Relaxed point defects in Cd2Be3SSe4 (P1)

Each is one defect in a periodic cell, named by the atoms that it adds and removes. Nearby atoms may have rearranged, and its site needn't be the most stable one. Unless it was free, the lattice is the bulk crystal's, which may come from another functional.

One Cd vacancy (Be24Cd15S8Se32, net moment 1.4 μB), relaxed in r2SCAN+rVV10:
79
Lattice="5.3718 -1.9436 10.5029 17.3375 -1.9417 10.4986 6.9398 9.0254 21.0039" pbc="T T T"
Se 3.561 0.05 4.739
Be 2.781 1.971 5.641
Cd 5.134 -0.775 6.669
Cd 8.373 0.185 8.895
S 4.725 2.302 9.648
Se 12.228 -0.906 10.001
Be 4.698 0.41 10.502
Be 11.374 0.978 10.914
Se 6.883 -0.057 11.045
Cd 5.481 3.836 11.521
Cd 13.814 -1.727 11.933
Be 8.015 1.201 12.588
Se 10.129 0.462 12.696
Be 10.367 -1.597 13.521
Cd 17.038 -0.769 14.091
Se 12.477 -1.992 14.186
Se 6.913 1.037 14.562
Se 13.177 1.357 14.861
Se 7.009 4.547 15.272
Be 13.265 -0.631 15.782
Be 6.165 6.426 16.138
Se 15.49 -0.956 16.223
Se 9.85 1.361 16.669
Cd 14.152 2.906 16.743
Cd 8.731 3.667 17.088
S 12.226 -0.917 17.567
Be 16.609 0.32 17.742
Se 18.713 -0.524 17.848
Be 11.163 0.71 18.346
Be 19.011 -2.569 18.758
Se 12.754 2.264 18.877
Cd 11.813 4.675 19.35
Se 21.143 -2.906 19.43
Se 15.592 0.072 19.767
Cd 19.65 1.007 19.768
S 8.172 6.809 20.153
Be 14.338 1.824 20.402
Se 15.727 3.581 20.492
Be 14.849 5.46 21.372
Se 10.292 4.423 21.492
Se 18.388 0.453 21.998
Cd 8.952 8.364 21.987
Se 13.399 1.391 22.414
Cd 17.209 2.755 22.54
S 20.901 -1.838 22.756
Be 11.395 5.671 23.011
Se 13.508 4.902 23.112
Be 19.824 -0.252 23.561
Be 13.861 2.859 24.058
Se 21.389 1.282 24.167
Cd 20.464 3.723 24.591
Se 15.923 2.473 24.761
Se 10.369 5.528 25.018
Cd 14.418 6.401 25.055
S 16.853 5.837 25.395
Be 22.965 0.826 25.741
Be 16.784 3.914 26.228
Se 18.971 3.485 26.742
Cd 17.599 7.443 27.209
Se 13.163 5.883 27.308
S 22.027 0.424 27.646
S 15.698 3.65 28.031
Be 20.056 4.719 28.257
Se 22.161 3.934 28.364
Be 14.641 5.215 28.882
Be 22.474 1.843 29.186
Se 16.211 6.795 29.356
Se 24.624 1.616 29.837
Se 19.04 4.56 30.271
Cd 23.076 5.469 30.294
Be 17.801 6.338 30.882
Be 25.465 2.95 31.476
Se 21.836 4.928 32.549
Se 16.872 5.909 32.897
S 24.344 2.651 33.247
Be 23.311 4.238 34.117
Se 24.865 5.816 34.618
Be 26.466 5.365 36.135
Se 25.52 4.947 38.15
